Relaxed point defects in HfSi (Pnma)

Each is one defect in a periodic cell, named by the atoms that it adds and removes. Nearby atoms may have rearranged, and its site needn't be the most stable one. Unless it was free, the lattice is the bulk crystal's, which may come from another functional.

One Hf vacancy (Hf23Si24), relaxed in r2SCAN:
47
Lattice="6.8684 -3.7717 -5.2262 13.7368 -7.5434 0 -6.8684 -7.5434 0" pbc="T T T"
Hf 8.062 -14.142 -4.58
Hf 14.953 -14.136 -4.571
Hf 8.075 -10.382 -4.569
Hf 14.941 -10.36 -4.569
Hf 8.079 -6.606 -4.564
Si 10.011 -16.017 -4.5
Si 10.021 -12.268 -4.498
Si 16.88 -12.255 -4.497
Si 3.059 -12.2 -4.52
Si 3.061 -8.543 -4.521
Si 10.018 -8.485 -4.499
Si -0.211 -8.553 -3.39
Si 6.645 -4.648 -3.385
Hf 11.527 -14.15 -3.257
Si 6.578 -12.275 -3.345
Si 13.45 -12.254 -3.332
Hf 4.664 -10.379 -3.26
Hf 11.511 -10.371 -3.251
Si 6.578 -8.488 -3.335
Si 13.439 -8.467 -3.344
Hf 4.652 -6.598 -3.27
Hf 11.507 -6.593 -3.282
Hf 4.616 -2.822 -3.255
Hf 9.102 -16.034 -1.973
Hf 9.106 -12.259 -1.97
Hf 9.095 -8.492 -1.953
Hf 2.229 -4.71 -1.955
Si 7.173 -14.145 -1.853
Hf 2.23 -12.266 -1.949
Si 0.317 -10.369 -1.91
Si 7.166 -10.383 -1.881
Si 14.032 -10.368 -1.873
Hf 2.239 -8.483 -1.949
Si 0.293 -6.62 -1.906
Si 7.146 -6.584 -1.907
Hf 5.644 -12.264 -0.669
Si 3.735 -10.374 -0.736
Si 10.598 -10.391 -0.698
Hf -1.2 -8.491 -0.665
Hf 5.665 -8.49 -0.658
Hf 12.513 -8.481 -0.664
Si -3.168 -6.603 -0.725
Si 3.729 -6.603 -0.726
Si 10.591 -6.6 -0.721
Hf -1.194 -4.723 -0.655
Hf 5.657 -4.704 -0.668
Si 3.724 -2.811 -0.704

One Si vacancy (Hf24Si23), relaxed in r2SCAN:
47
Lattice="6.8684 -3.7717 -5.2262 13.7368 -7.5434 0 -6.8684 -7.5434 0" pbc="T T T"
Hf 14.938 -14.145 -4.566
Hf 1.228 -10.376 -4.562
Hf 8.08 -10.382 -4.576
Hf 14.938 -10.358 -4.582
Hf 8.062 -6.601 -4.57
Si 10.01 -16.031 -4.489
Hf 8.082 -14.139 -4.535
Si 3.151 -12.275 -4.506
Si 10.021 -12.256 -4.491
Si 16.869 -12.251 -4.5
Si 3.144 -8.479 -4.495
Si 10.016 -8.477 -4.513
Hf 11.529 -14.157 -3.273
Si 6.574 -12.258 -3.326
Si 13.445 -12.251 -3.339
Hf 4.622 -10.374 -3.265
Hf 11.507 -10.364 -3.274
Si -0.252 -8.56 -3.257
Si 6.574 -8.494 -3.341
Si 13.445 -8.479 -3.327
Hf 4.648 -6.59 -3.276
Hf 11.514 -6.598 -3.269
Si 6.613 -4.646 -3.258
Hf 4.623 -2.831 -3.277
Hf 2.223 -12.254 -1.954
Hf 9.092 -8.483 -1.962
Hf 2.217 -4.711 -1.955
Hf 9.089 -16.032 -1.948
Si 7.153 -14.14 -1.864
Hf 9.099 -12.27 -1.949
Si 7.158 -10.379 -1.888
Si 14.023 -10.367 -1.888
Hf 2.227 -8.486 -1.944
Si 0.287 -6.617 -1.902
Si 7.151 -6.591 -1.905
Si 3.772 -2.831 -0.755
Si 3.692 -10.373 -0.722
Si 10.594 -10.373 -0.725
Hf -1.186 -8.499 -0.657
Hf 5.657 -8.493 -0.662
Si -3.126 -6.618 -0.719
Si 3.738 -6.595 -0.738
Si 10.596 -6.592 -0.731
Hf -1.206 -4.718 -0.661
Hf 5.674 -4.714 -0.659
Hf 5.66 -12.243 -0.636
Hf 12.53 -8.492 -0.639
